Relaxed crystal structures

Na2CuAs (Cmcm), relaxed in r2SCANh:
{"group": "Cmcm", "cell": {"a": 8.796, "b": 7.166, "c": 5.262}, "sites": [["Na", "8g", 0.1736, 0.3549, 0.25], ["Cu", "4a", 0, 0, 0], ["As", "4c", 0, 0.733, 0.25]]}

NaCuC2 (P4/mmm), relaxed in r2SCANh:
{"group": "P4/mmm", "cell": {"a": 3.732, "c": 4.922}, "sites": [["Cu", "1a", 0, 0, 0], ["Na", "1d", 0.5, 0.5, 0.5], ["C", "2g", 0, 0, 0.3741]]}

CuAsS2 (I-42d), relaxed in r2SCANh:
{"group": "I-42d", "cell": {"a": 5.453, "c": 11.325}, "sites": [["Cu", "4a", 0, 0, 0], ["As", "4b", 0, 0, 0.5], ["S", "8d", 0.2223, 0.25, 0.125]]}

CuBe2B (Fm-3m), relaxed in r2SCANh:
{"group": "Fm-3m", "cell": {"a": 5.063}, "sites": [["B", "4a", 0, 0, 0], ["Cu", "4b", 0.5, 0.5, 0.5], ["Be", "8c", 0.25, 0.25, 0.25]]}

CuBS2 (P-4m2), relaxed in r2SCANh:
{"group": "P-4m2", "cell": {"a": 3.237, "c": 5.383}, "sites": [["Cu", "1a", 0, 0, 0], ["B", "1c", 0.5, 0.5, 0.5], ["S", "2g", 0, 0.5, 0.2922]]}

CuBS2 (Pmc21), relaxed in r2SCANh:
{"group": "Pmc2_1", "cell": {"a": 3.222, "b": 6.225, "c": 5.637}, "sites": [["B", "2a", 0, 0.3593, 0], ["Cu", "2b", 0.5, 0.8426, 0.0127], ["S", "2a", 0, 0.3691, 0.3465], ["S", "2b", 0.5, 0.8061, 0.4065]]}

CuBS2 (R-3m), relaxed in r2SCANh:
{"group": "R-3m", "cell": {"a": 3.153, "c": 17.256}, "sites": [["Cu", "3a", 0, 0, 0], ["B", "3b", 0, 0, 0.5], ["S", "6c", 0, 0, 0.2353]]}
